Relaxed structures from a DFT study of O on C's site at the Si core of the basal 90° Shockley partial in SiC (P63mc)

They can include metastable forms and reference structures, such as a clean host or a free molecule. Learned potentials proposed many of the starting structures, and made any amorphous part.

The defect in the dipole's cell (C447OSi448, charge +1, net moment 1 μB), relaxed in r2SCAN:
896
Lattice="19.5527 -20.1928 -1.5565 17.7566 20.1928 1.5522 0 0 12.3107" pbc="T T T"
Si 8.977 -2.385 -0.185
C 8.893 -5.502 -0.063
C 17.573 -17.968 -0.011
Si 19.366 -17.342 -0.008
C 19.45 -15.45 -0.01
Si 15.935 -14.797 -0.009
Si 21.24 -14.824 -0.011
C 15.967 -12.907 -0.01
C 21.281 -12.92 -0.014
Si 14.204 -12.276 -0.009
Si 19.51 -12.288 -0.012
Si 24.852 -12.311 -0.021
C 14.204 -10.403 -0.011
C 19.522 -10.395 -0.012
C 24.867 -10.398 -0.017
Si 12.43 -9.789 -0.012
Si 17.743 -9.766 -0.011
Si 23.087 -9.754 -0.014
Si 28.435 -9.77 -0.019
C 12.414 -7.917 -0.018
C 17.725 -7.872 -0.011
C 23.085 -7.837 -0.013
C 28.449 -7.839 -0.013
Si 8.885 -7.35 -0.034
Si 14.174 -7.283 -0.012
Si 19.494 -7.239 -0.011
Si 24.868 -7.195 -0.014
Si 30.247 -7.23 -0.014
C 14.134 -5.406 -0.009
C 19.444 -5.348 -0.01
C 24.85 -5.269 -0.014
C 30.282 -5.321 -0.013
Si 10.648 -4.886 -0.019
Si 5.412 -4.809 -0.021
Si 15.878 -4.748 -0.007
Si 21.208 -4.703 -0.012
Si 32.101 -4.709 -0.011
Si 26.644 -4.61 0.003
C 10.656 -3.056 -0.009
C 5.493 -2.924 -0.019
C 15.778 -2.857 0
C 21.095 -2.805 -0.015
C 32.19 -2.802 -0.012
C 26.633 -2.612 0.013
Si 13.991 -2.254 0.003
Si 3.792 -2.236 0.011
Si 19.269 -2.195 -0.007
Si 24.669 -2.094 -0.018
Si 30.418 -2.146 -0.02
C 13.786 -0.367 0.027
C 19.058 -0.31 -0.003
C 36.008 -0.306 -0.004
C 4.054 -0.344 0.072
Si 5.932 0.244 0.123
Si 11.991 0.228 0.07
Si 27.105 0.638 0.48
Si 9.406 0.204 1.201
C 8.074 -3.026 1.362
Si 25.029 0.568 1.434
C 8.966 2.094 1.412
C 20.226 -17.98 1.535
Si 22.037 -17.362 1.537
C 22.115 -15.465 1.529
C 16.801 -15.435 1.529
Si 23.917 -14.851 1.521
Si 18.581 -14.809 1.528
C 13.323 -12.885 1.53
C 18.621 -12.913 1.527
C 23.952 -12.938 1.52
Si 16.855 -12.282 1.528
Si 22.177 -12.295 1.524
C 11.549 -10.41 1.528
C 16.86 -10.399 1.527
C 22.193 -10.392 1.524
C 27.54 -10.411 1.519
Si 9.773 -9.804 1.526
Si 15.085 -9.777 1.528
Si 20.41 -9.76 1.527
Si 25.762 -9.756 1.521
C 9.767 -7.941 1.512
C 15.066 -7.894 1.526
C 20.398 -7.858 1.527
C 25.767 -7.828 1.524
Si 11.532 -7.324 1.527
Si 16.827 -7.256 1.528
Si 22.174 -7.221 1.526
Si 27.554 -7.19 1.525
C 6.259 -5.453 1.516
C 11.512 -5.464 1.529
C 16.778 -5.371 1.531
C 22.132 -5.321 1.526
C 27.565 -5.257 1.53
Si 8.032 -4.874 1.457
Si 13.245 -4.787 1.529
Si 18.532 -4.725 1.53
Si 23.907 -4.666 1.523
Si 29.396 -4.667 1.527
C 2.891 -2.869 1.542
C 13.171 -2.897 1.541
C 18.419 -2.831 1.533
C 23.805 -2.763 1.513
C 29.466 -2.764 1.526
Si 6.375 -2.356 1.526
Si 11.399 -2.311 1.526
Si 16.613 -2.216 1.541
Si 21.949 -2.169 1.525
Si 33.133 -2.183 1.531
C 21.693 -0.286 1.532
C 33.362 -0.288 1.507
Si 19.887 0.334 1.541
Si 35.164 0.334 1.528
Si 29.938 0.392 1.525
C 14.38 2.177 1.55
C 19.716 2.225 1.544
Si 5.179 2.797 1.544
Si 10.751 2.755 1.514
Si 16.149 2.822 1.546
Si 21.452 2.878 1.548
Si 31.855 2.891 1.548
C 5.245 4.697 1.535
C 10.686 4.658 1.53
C 16.065 4.712 1.543
C 21.388 4.759 1.55
C 31.915 4.776 1.546
Si 7.054 5.306 1.507
Si 12.467 5.312 1.538
Si 17.833 5.358 1.544
C 7.076 7.228 1.525
C 12.443 7.223 1.539
C 17.797 7.252 1.544
C 28.423 7.326 1.546
Si 10.654 7.848 1.536
Si 16.011 7.869 1.543
Si 21.336 7.898 1.547
C 10.66 9.766 1.539
C 16.008 9.763 1.543
C 21.327 9.772 1.544
C 26.643 9.781 1.541
Si 14.231 10.396 1.542
Si 19.557 10.401 1.544
Si 24.867 10.391 1.542
C 14.256 12.303 1.545
C 19.573 12.29 1.544
C 24.868 12.256 1.536
Si 16.045 12.926 1.545
Si 21.349 12.903 1.542
C 16.102 14.821 1.548
C 21.392 14.784 1.543
Si 17.897 15.449 1.549
Si 27.679 -2.088 1.576
C 11.156 -0.422 1.592
C 1.343 -0.316 1.552
C 16.393 -0.331 1.558
Si 3.151 0.303 1.568
Si 14.569 0.284 1.583
C 3.349 2.195 1.551
C 30.076 2.283 1.561
C 24.887 2.418 1.557
Si 26.639 3.031 1.625
C 26.654 4.869 1.581
Si 23.133 5.426 1.561
Si 28.422 5.466 1.554
C 23.113 7.298 1.553
Si 26.648 7.924 1.552
C 18.009 17.346 1.555
Si 16.263 17.991 1.553
C 28.157 -0.23 1.697
C 6.746 -0.521 1.758
C 8.278 -0.526 2.472
Si 8.81 -2.356 2.905
Si 8.885 -7.337 3.046
C 8.882 -5.478 3.02
Si 10.621 -4.83 3.049
C 26.583 -2.678 3.049
Si 24.691 -2.113 3.036
C 30.814 -0.255 3.02
C 24.398 -0.228 3.01
Si 7.939 2.718 2.971
C 7.952 4.641 3.025
C 17.567 -17.966 3.069
Si 19.362 -17.341 3.071
C 19.447 -15.449 3.068
Si 15.945 -14.784 3.069
Si 21.237 -14.822 3.066
C 15.974 -12.9 3.068
C 21.28 -12.919 3.063
Si 14.206 -12.278 3.07
Si 19.509 -12.288 3.066
Si 24.854 -12.313 3.056
C 14.206 -10.406 3.068
C 19.521 -10.395 3.066
C 24.868 -10.398 3.06
Si 12.432 -9.795 3.067
Si 17.742 -9.767 3.067
Si 23.086 -9.755 3.063
Si 28.434 -9.764 3.059
C 12.421 -7.927 3.061
C 17.724 -7.874 3.067
C 23.081 -7.841 3.065
C 28.445 -7.831 3.065
Si 14.176 -7.284 3.064
Si 19.493 -7.24 3.067
Si 24.863 -7.198 3.063
Si 30.241 -7.215 3.071
C 14.138 -5.407 3.064
C 19.443 -5.349 3.068
C 24.84 -5.282 3.061
C 30.27 -5.295 3.079
Si 5.412 -4.815 3.065
Si 15.878 -4.747 3.07
Si 21.207 -4.705 3.066
Si 32.097 -4.705 3.072
Si 26.629 -4.618 3.062
C 5.498 -2.938 3.073
C 10.578 -2.936 3.056
C 15.775 -2.853 3.077
C 21.093 -2.811 3.065
C 32.189 -2.809 3.077
Si 3.788 -2.246 3.081
Si 13.982 -2.248 3.085
Si 19.269 -2.197 3.071
Si 30.423 -2.121 3.069
C 13.701 -0.367 3.14
C 3.972 -0.348 3.111
C 19.047 -0.313 3.073
C 35.998 -0.304 3.08
Si 5.766 0.241 3.147
Si 0.503 0.321 3.096
Si 17.245 0.312 3.086
Si 22.539 0.37 3.057
Si 32.563 0.356 3.056
C 6.066 2.131 3.067
C 11.661 2.118 3.086
C 17.066 2.205 3.083
C 22.343 2.255 3.086
C 32.703 2.25 3.08
Si 13.45 2.781 3.089
Si 18.816 2.848 3.081
Si 24.052 2.95 3.114
Si 34.481 2.869 3.079
Si 29.271 3 3.097
C 13.375 4.679 3.08
C 18.736 4.733 3.082
C 24.021 4.816 3.108
C 29.293 4.849 3.086
Si 9.756 5.276 3.064
Si 15.154 5.334 3.082
Si 20.491 5.382 3.086
Si 31.066 5.436 3.085
Si 25.772 5.461 3.118
C 9.757 7.205 3.073
C 15.121 7.237 3.081
C 20.46 7.269 3.085
C 25.765 7.321 3.096
Si 7.977 7.859 3.067
Si 13.333 7.855 3.08
Si 18.679 7.882 3.083
Si 23.989 7.917 3.091
Si 29.309 7.921 3.086
C 13.334 9.761 3.081
C 18.672 9.768 3.082
C 23.983 9.779 3.082
Si 11.557 10.408 3.081
Si 16.899 10.399 3.082
Si 22.21 10.398 3.082
C 11.577 12.329 3.086
C 16.922 12.296 3.083
C 22.218 12.276 3.08
Si 13.374 12.94 3.084
Si 18.702 12.92 3.084
Si 23.992 12.873 3.074
C 13.423 14.841 3.087
C 18.757 14.809 3.087
Si 20.543 15.43 3.085
Si 15.232 15.461 3.088
C 15.339 17.361 3.091
Si 18.915 17.98 3.095
Si 11.82 0.219 3.187
C 27.514 2.383 3.15
Si 27.867 0.571 3.439
Si 8.34 0.213 4.293
C 8.06 -3.005 4.496
Si 29.964 0.535 4.475
C 8.794 2.081 4.502
C 20.224 -17.979 4.609
Si 22.033 -17.359 4.611
C 22.114 -15.464 4.604
C 16.797 -15.438 4.609
Si 18.579 -14.811 4.608
Si 23.916 -14.85 4.596
C 13.319 -12.893 4.609
C 18.62 -12.914 4.606
C 23.951 -12.938 4.595
Si 16.854 -12.283 4.608
Si 22.177 -12.295 4.601
C 11.549 -10.412 4.606
C 16.86 -10.399 4.607
C 22.192 -10.393 4.602
C 27.539 -10.411 4.595
Si 9.774 -9.805 4.601
Si 15.085 -9.776 4.607
Si 20.41 -9.76 4.605
Si 25.762 -9.756 4.599
C 9.768 -7.943 4.585
C 15.065 -7.892 4.605
C 20.397 -7.858 4.605
C 25.764 -7.829 4.602
Si 11.531 -7.322 4.59
Si 16.827 -7.256 4.606
Si 22.174 -7.222 4.604
Si 27.548 -7.184 4.605
C 6.26 -5.459 4.598
C 11.511 -5.458 4.582
C 16.778 -5.371 4.608
C 22.133 -5.321 4.605
C 27.54 -5.246 4.612
Si 8.024 -4.866 4.556
Si 13.252 -4.798 4.603
Si 18.532 -4.726 4.608
Si 23.91 -4.667 4.601
Si 29.346 -4.614 4.602
C 2.894 -2.864 4.622
C 13.185 -2.918 4.613
C 18.42 -2.832 4.612
C 23.819 -2.76 4.592
C 29.342 -2.637 4.598
Si 11.418 -2.364 4.626
Si 6.379 -2.297 4.609
Si 16.615 -2.217 4.616
Si 21.955 -2.169 4.6
Si 33.133 -2.18 4.609
C 1.357 -0.316 4.643
C 16.408 -0.331 4.624
C 21.691 -0.289 4.584
C 33.352 -0.286 4.614
Si 14.595 0.286 4.64
Si 19.887 0.332 4.604
Si 35.155 0.336 4.621
Si 25.111 0.396 4.606
C 3.364 2.189 4.635
C 14.395 2.179 4.623
C 19.713 2.224 4.618
C 24.948 2.293 4.637
C 30.129 2.383 4.625
Si 10.681 2.682 4.598
Si 5.199 2.782 4.628
Si 16.156 2.825 4.621
Si 21.45 2.874 4.622
Si 31.884 2.933 4.621
C 10.653 4.617 4.609
C 5.252 4.687 4.615
C 16.069 4.714 4.62
C 21.386 4.758 4.624
C 31.933 4.804 4.622
Si 7.061 5.292 4.587
Si 12.45 5.293 4.615
Si 17.834 5.359 4.621
Si 23.131 5.43 4.633
Si 28.421 5.449 4.637
C 7.078 7.221 4.602
C 12.434 7.212 4.617
C 17.797 7.253 4.621
C 23.111 7.3 4.628
C 28.423 7.315 4.626
Si 10.651 7.849 4.613
Si 16.012 7.869 4.62
Si 21.335 7.899 4.624
Si 26.65 7.92 4.632
C 10.658 9.767 4.616
C 16.008 9.764 4.62
C 21.327 9.773 4.621
C 26.644 9.778 4.619
Si 14.232 10.399 4.62
Si 19.556 10.4 4.621
Si 24.869 10.392 4.619
C 14.257 12.306 4.622
C 19.573 12.289 4.622
C 24.869 12.26 4.613
Si 16.045 12.927 4.623
Si 21.348 12.902 4.621
C 16.102 14.822 4.625
C 21.391 14.782 4.622
Si 17.898 15.451 4.627
C 18.008 17.349 4.633
Si 16.26 17.992 4.632
Si 27.388 -2.068 4.655
C 6.594 -0.401 4.688
Si 3.179 0.299 4.668
Si 26.659 2.98 4.684
C 26.656 4.837 4.654
C 11.026 -0.535 4.835
C 26.888 -0.233 4.792
C 9.484 -0.554 5.512
Si 8.977 -2.385 5.97
C 17.568 -17.968 6.145
Si 19.364 -17.343 6.148
C 19.448 -15.45 6.146
Si 15.932 -14.799 6.147
Si 21.239 -14.824 6.144
C 15.965 -12.909 6.146
C 21.281 -12.921 6.142
Si 14.202 -12.279 6.147
Si 19.51 -12.289 6.144
Si 24.852 -12.312 6.133
C 14.204 -10.406 6.145
C 19.521 -10.395 6.144
C 24.866 -10.398 6.138
Si 12.43 -9.791 6.143
Si 17.743 -9.766 6.145
Si 23.085 -9.756 6.141
Si 28.435 -9.768 6.134
C 12.414 -7.917 6.137
C 17.724 -7.873 6.145
C 23.08 -7.843 6.143
C 28.446 -7.837 6.138
Si 8.886 -7.35 6.121
Si 14.174 -7.283 6.144
Si 19.494 -7.24 6.145
Si 24.861 -7.2 6.143
Si 30.241 -7.217 6.132
C 8.893 -5.502 6.093
C 14.134 -5.406 6.146
C 19.444 -5.348 6.146
C 24.835 -5.284 6.147
C 30.268 -5.298 6.126
Si 10.648 -4.886 6.136
Si 5.412 -4.809 6.134
Si 15.878 -4.749 6.148
Si 21.208 -4.704 6.144
Si 32.089 -4.698 6.139
C 10.656 -3.056 6.146
C 5.493 -2.924 6.137
C 21.098 -2.807 6.145
C 32.167 -2.79 6.136
Si 30.38 -2.119 6.123
C 24.231 -0.257 6.11
C 30.617 -0.224 6.092
Si 22.486 0.358 6.13
Si 32.485 0.368 6.132
C 11.687 2.119 6.141
Si 7.951 2.722 6.09
C 7.955 4.644 6.124
Si 9.757 5.279 6.143
C 9.757 7.207 6.15
Si 7.977 7.859 6.144
Si 26.625 -4.627 6.172
C 15.779 -2.857 6.155
C 26.572 -2.691 6.226
Si 13.991 -2.255 6.158
Si 3.793 -2.236 6.166
Si 19.271 -2.196 6.15
Si 24.651 -2.113 6.162
C 13.786 -0.367 6.182
C 4.054 -0.344 6.227
C 19.059 -0.311 6.155
C 36.003 -0.305 6.155
Si 11.991 0.228 6.226
Si 0.496 0.323 6.17
Si 17.24 0.312 6.167
C 6.096 2.141 6.183
C 17.064 2.204 6.163
C 22.338 2.252 6.153
C 32.685 2.251 6.161
C 27.506 2.356 6.234
Si 13.462 2.793 6.153
Si 18.816 2.845 6.159
Si 24.052 2.947 6.157
Si 29.26 2.945 6.181
Si 34.473 2.865 6.162
C 13.38 4.686 6.155
C 18.735 4.732 6.16
C 24.02 4.812 6.162
C 29.287 4.815 6.174
Si 15.156 5.337 6.157
Si 20.492 5.381 6.162
Si 25.777 5.445 6.189
Si 31.058 5.422 6.163
C 15.123 7.238 6.158
C 20.459 7.268 6.162
C 25.767 7.311 6.173
Si 13.333 7.855 6.155
Si 18.679 7.882 6.161
Si 23.991 7.912 6.165
Si 29.308 7.919 6.164
C 13.335 9.76 6.156
C 18.672 9.767 6.16
C 23.984 9.776 6.158
Si 11.557 10.407 6.155
Si 16.899 10.398 6.16
Si 22.211 10.396 6.159
C 11.579 12.325 6.157
C 16.922 12.297 6.161
C 22.219 12.274 6.158
Si 13.374 12.941 6.161
Si 18.703 12.92 6.161
Si 23.993 12.87 6.154
C 13.424 14.842 6.164
C 18.758 14.81 6.164
Si 20.543 15.432 6.163
Si 15.232 15.462 6.164
C 15.338 17.361 6.169
Si 18.917 17.981 6.175
Si 5.932 0.244 6.278
Si 27.161 0.542 6.524
Si 9.406 0.204 7.356
C 8.074 -3.026 7.518
Si 8.032 -4.875 7.612
Si 25.075 0.555 7.555
C 8.966 2.094 7.567
C 20.226 -17.981 7.689
Si 22.036 -17.362 7.692
C 22.115 -15.466 7.684
C 16.797 -15.438 7.685
Si 23.917 -14.852 7.676
Si 18.578 -14.81 7.684
C 13.318 -12.894 7.686
C 18.619 -12.914 7.683
C 23.952 -12.939 7.675
Si 16.853 -12.284 7.683
Si 22.177 -12.296 7.68
C 11.549 -10.412 7.683
C 16.86 -10.4 7.683
C 22.192 -10.394 7.68
C 27.541 -10.413 7.673
Si 9.773 -9.804 7.68
Si 15.085 -9.778 7.683
Si 20.41 -9.762 7.682
Si 25.762 -9.759 7.676
C 9.767 -7.941 7.667
C 15.066 -7.895 7.681
C 20.396 -7.86 7.684
C 25.766 -7.834 7.68
Si 11.532 -7.324 7.682
Si 16.827 -7.257 7.684
Si 22.172 -7.224 7.682
Si 27.555 -7.201 7.681
C 6.259 -5.453 7.671
C 11.512 -5.464 7.684
C 16.778 -5.371 7.686
C 22.129 -5.325 7.684
C 27.567 -5.279 7.688
Si 13.245 -4.787 7.684
Si 18.531 -4.726 7.686
Si 23.903 -4.672 7.686
Si 29.396 -4.676 7.68
C 2.891 -2.869 7.697
C 13.171 -2.897 7.696
C 18.418 -2.832 7.689
C 23.798 -2.769 7.698
C 29.465 -2.775 7.683
Si 6.375 -2.356 7.681
Si 11.399 -2.311 7.681
Si 16.612 -2.217 7.696
Si 21.949 -2.171 7.69
Si 33.127 -2.182 7.677
Si 27.672 -2.114 7.732
C 11.156 -0.422 7.747
C 1.343 -0.317 7.707
C 16.393 -0.331 7.714
C 21.701 -0.288 7.69
C 33.34 -0.286 7.666
Si 3.151 0.303 7.723
Si 14.569 0.284 7.738
Si 19.891 0.334 7.697
Si 35.152 0.334 7.685
Si 29.898 0.389 7.697
C 3.349 2.195 7.707
C 14.38 2.177 7.705
C 19.718 2.224 7.697
C 30.065 2.277 7.722
C 24.893 2.4 7.712
Si 5.179 2.797 7.699
Si 10.751 2.755 7.67
Si 16.149 2.822 7.701
Si 21.455 2.876 7.692
Si 31.845 2.888 7.705
C 5.245 4.697 7.69
C 10.686 4.657 7.685
C 16.065 4.712 7.698
C 21.389 4.758 7.701
C 26.659 4.837 7.74
C 31.911 4.772 7.703
Si 7.054 5.306 7.662
Si 12.467 5.313 7.694
Si 17.832 5.358 7.698
Si 23.135 5.424 7.703
Si 28.419 5.451 7.71
C 7.076 7.228 7.679
C 12.443 7.223 7.694
C 17.796 7.252 7.699
C 23.113 7.296 7.702
C 28.422 7.316 7.702
Si 10.653 7.848 7.69
Si 16.011 7.869 7.698
Si 21.336 7.897 7.7
Si 26.65 7.92 7.706
C 10.659 9.766 7.692
C 16.008 9.763 7.698
C 21.328 9.772 7.698
C 26.644 9.779 7.695
Si 14.231 10.397 7.696
Si 19.557 10.4 7.699
Si 24.868 10.389 7.696
C 14.257 12.303 7.698
C 19.574 12.29 7.699
C 24.868 12.255 7.691
Si 16.045 12.927 7.699
Si 21.349 12.903 7.697
C 16.102 14.821 7.702
C 21.392 14.783 7.698
Si 17.897 15.45 7.703
C 18.008 17.346 7.71
Si 16.261 17.992 7.707
Si 26.651 2.978 7.771
C 6.746 -0.521 7.914
C 28.118 -0.258 7.906
C 8.278 -0.526 8.627
Si 8.811 -2.356 9.061
Si 7.94 2.718 9.126
C 17.567 -17.968 9.223
Si 19.362 -17.342 9.226
C 19.446 -15.449 9.223
Si 15.94 -14.79 9.224
Si 21.237 -14.823 9.221
C 15.97 -12.904 9.223
C 21.28 -12.92 9.219
Si 14.204 -12.281 9.225
Si 19.509 -12.288 9.221
Si 24.854 -12.314 9.211
C 14.206 -10.408 9.222
C 19.521 -10.395 9.222
C 24.868 -10.4 9.216
Si 12.432 -9.795 9.221
Si 17.742 -9.768 9.222
Si 23.086 -9.757 9.219
Si 28.435 -9.771 9.215
C 12.42 -7.927 9.215
C 17.724 -7.874 9.223
C 23.081 -7.844 9.22
C 28.449 -7.841 9.221
Si 8.885 -7.337 9.201
Si 14.176 -7.284 9.219
Si 19.493 -7.241 9.223
Si 24.863 -7.205 9.219
Si 30.247 -7.233 9.219
C 8.881 -5.478 9.175
C 14.137 -5.407 9.219
C 19.442 -5.35 9.225
C 24.842 -5.29 9.221
C 30.285 -5.325 9.22
Si 5.412 -4.815 9.22
Si 10.621 -4.83 9.205
Si 15.878 -4.747 9.225
Si 21.205 -4.706 9.223
Si 32.105 -4.715 9.221
Si 26.636 -4.647 9.215
C 5.498 -2.938 9.228
C 10.578 -2.936 9.211
C 15.774 -2.853 9.232
C 21.088 -2.811 9.224
C 32.205 -2.816 9.224
C 26.609 -2.702 9.214
Si 3.787 -2.246 9.236
Si 13.982 -2.248 9.24
Si 19.266 -2.197 9.228
Si 24.71 -2.113 9.209
Si 30.445 -2.148 9.213
C 19.048 -0.313 9.228
C 30.772 -0.264 9.2
C 35.997 -0.305 9.231
C 24.459 -0.215 9.179
Si 0.502 0.321 9.249
Si 17.245 0.313 9.241
Si 22.544 0.378 9.205
Si 32.54 0.353 9.22
C 6.066 2.131 9.222
C 11.661 2.118 9.241
C 17.067 2.205 9.237
C 32.693 2.245 9.238
C 22.34 2.26 9.237
Si 13.45 2.781 9.244
Si 18.817 2.848 9.234
Si 34.475 2.865 9.236
Si 24.038 2.976 9.244
C 7.952 4.64 9.18
C 13.375 4.679 9.235
C 18.736 4.734 9.237
C 29.282 4.825 9.247
Si 9.757 5.275 9.219
Si 15.154 5.334 9.237
Si 20.492 5.383 9.238
Si 31.057 5.423 9.241
C 9.757 7.204 9.228
C 15.122 7.237 9.237
C 20.46 7.269 9.239
C 25.766 7.318 9.248
Si 7.977 7.858 9.222
Si 13.333 7.855 9.235
Si 18.68 7.882 9.237
Si 23.99 7.915 9.242
Si 29.307 7.918 9.24
C 13.335 9.761 9.235
C 18.672 9.768 9.237
C 23.983 9.777 9.236
Si 11.557 10.407 9.231
Si 16.899 10.399 9.237
Si 22.21 10.397 9.237
C 11.576 12.328 9.23
C 16.922 12.296 9.238
C 22.219 12.275 9.236
Si 13.373 12.941 9.234
Si 18.702 12.92 9.239
Si 23.992 12.873 9.229
C 13.422 14.842 9.233
C 18.757 14.809 9.241
Si 20.543 15.43 9.24
Si 15.231 15.462 9.239
C 15.335 17.363 9.241
Si 18.915 17.98 9.25
C 13.7 -0.367 9.295
C 3.972 -0.349 9.266
Si 5.766 0.241 9.302
Si 11.82 0.219 9.342
C 27.492 2.304 9.332
Si 29.25 2.966 9.26
C 24.016 4.83 9.253
Si 25.774 5.457 9.263
Si 27.833 0.458 9.666
Si 8.34 0.213 10.448
C 9.768 -7.943 10.74
Si 11.531 -7.322 10.745
C 11.511 -5.458 10.737
Si 8.024 -4.866 10.712
C 8.06 -3.005 10.651
C 23.824 -2.755 10.747
Si 27.615 -2.233 10.734
C 21.698 -0.284 10.736
Si 29.939 0.497 10.684
C 8.794 2.081 10.657
Si 7.061 5.292 10.742
C 20.225 -17.979 10.763
Si 22.034 -17.359 10.766
C 22.115 -15.464 10.759
C 16.797 -15.439 10.763
Si 18.579 -14.811 10.763
Si 23.916 -14.85 10.751
C 13.319 -12.893 10.765
C 18.619 -12.914 10.761
C 23.952 -12.938 10.751
Si 16.853 -12.283 10.762
Si 22.177 -12.295 10.757
C 11.549 -10.41 10.76
C 16.859 -10.399 10.762
C 22.192 -10.392 10.758
C 27.54 -10.414 10.751
Si 9.774 -9.804 10.756
Si 15.084 -9.776 10.761
Si 20.411 -9.76 10.76
Si 25.763 -9.758 10.755
C 15.065 -7.892 10.759
C 20.399 -7.857 10.761
C 25.767 -7.832 10.758
Si 16.827 -7.256 10.761
Si 22.176 -7.221 10.759
Si 27.554 -7.196 10.761
C 6.26 -5.459 10.753
C 16.777 -5.371 10.764
C 22.136 -5.319 10.76
C 27.561 -5.256 10.766
Si 13.251 -4.798 10.759
Si 18.53 -4.725 10.764
Si 23.913 -4.665 10.756
Si 29.395 -4.681 10.757
C 2.894 -2.864 10.776
C 13.185 -2.918 10.768
C 18.416 -2.832 10.767
C 29.456 -2.753 10.751
Si 11.418 -2.364 10.781
Si 6.379 -2.297 10.764
Si 16.613 -2.217 10.772
Si 21.954 -2.168 10.754
Si 33.141 -2.186 10.763
C 6.594 -0.402 10.843
C 1.358 -0.317 10.797
C 16.407 -0.331 10.779
C 33.356 -0.291 10.763
Si 3.179 0.298 10.822
Si 14.594 0.286 10.795
Si 19.886 0.334 10.757
Si 35.158 0.333 10.773
Si 24.986 0.535 10.771
C 3.364 2.189 10.79
C 14.396 2.179 10.778
C 19.713 2.225 10.773
C 24.902 2.369 10.793
C 30.111 2.353 10.79
Si 10.681 2.682 10.753
Si 5.199 2.782 10.783
Si 16.157 2.825 10.776
Si 21.447 2.879 10.775
Si 31.873 2.919 10.779
Si 26.646 2.993 10.834
C 10.653 4.617 10.764
C 5.253 4.687 10.77
C 16.069 4.714 10.775
C 21.386 4.761 10.778
C 26.652 4.842 10.807
C 31.925 4.793 10.779
Si 12.45 5.292 10.771
Si 17.835 5.359 10.776
Si 23.127 5.438 10.784
Si 28.419 5.449 10.791
C 7.079 7.22 10.757
C 12.435 7.211 10.772
C 17.798 7.253 10.776
C 23.109 7.305 10.782
C 28.422 7.315 10.781
Si 10.652 7.848 10.767
Si 16.012 7.869 10.775
Si 21.334 7.901 10.778
Si 26.649 7.922 10.784
C 10.66 9.766 10.77
C 16.008 9.764 10.775
C 21.326 9.774 10.776
C 26.644 9.779 10.773
Si 14.232 10.398 10.773
Si 19.556 10.401 10.776
Si 24.868 10.391 10.774
C 14.255 12.306 10.774
C 19.572 12.29 10.777
C 24.869 12.259 10.768
Si 16.044 12.927 10.776
Si 21.348 12.902 10.775
C 16.101 14.822 10.778
C 21.391 14.782 10.777
Si 17.897 15.451 10.78
C 18.007 17.349 10.787
Si 16.259 17.992 10.784
C 11.026 -0.535 10.991
O 26.658 0.156 11.055
C 9.484 -0.554 11.667
Si 7.951 2.722 12.245
C 24.236 -0.229 12.257
C 30.653 -0.248 12.251
Si 0.498 0.322 12.324
Si 17.238 0.313 12.321
Si 22.47 0.368 12.291
Si 32.506 0.36 12.286
C 6.096 2.141 12.339
C 11.687 2.12 12.297
C 17.064 2.204 12.318
C 32.689 2.246 12.314
C 22.328 2.261 12.313
Si 13.462 2.793 12.308
Si 18.817 2.846 12.316
Si 34.476 2.864 12.316
Si 24.028 2.984 12.327
Si 29.261 2.953 12.342
C 7.955 4.644 12.28
C 13.38 4.686 12.31
C 18.736 4.732 12.316
C 24.012 4.835 12.324
C 29.285 4.82 12.329
Si 9.757 5.279 12.299
Si 15.157 5.337 12.312
Si 20.492 5.382 12.319
Si 31.058 5.424 12.319
Si 25.771 5.461 12.34
C 9.758 7.207 12.305
C 15.123 7.238 12.313
C 20.46 7.269 12.318
C 25.765 7.321 12.325
Si 7.977 7.858 12.299
Si 13.334 7.854 12.31
Si 18.68 7.882 12.316
Si 23.989 7.916 12.321
Si 29.309 7.922 12.317
C 13.336 9.759 12.311
C 18.672 9.768 12.315
C 23.983 9.778 12.314
Si 11.559 10.403 12.311
Si 16.898 10.399 12.315
Si 22.21 10.397 12.315
C 11.581 12.319 12.314
C 16.921 12.297 12.316
C 22.218 12.275 12.313
Si 13.376 12.937 12.316
Si 18.702 12.92 12.316
Si 23.993 12.87 12.309
C 13.428 14.838 12.319
C 18.757 14.81 12.319
Si 20.543 15.432 12.318
Si 15.235 15.46 12.319
C 15.344 17.359 12.324
Si 18.916 17.98 12.33
C 27.494 2.386 12.399
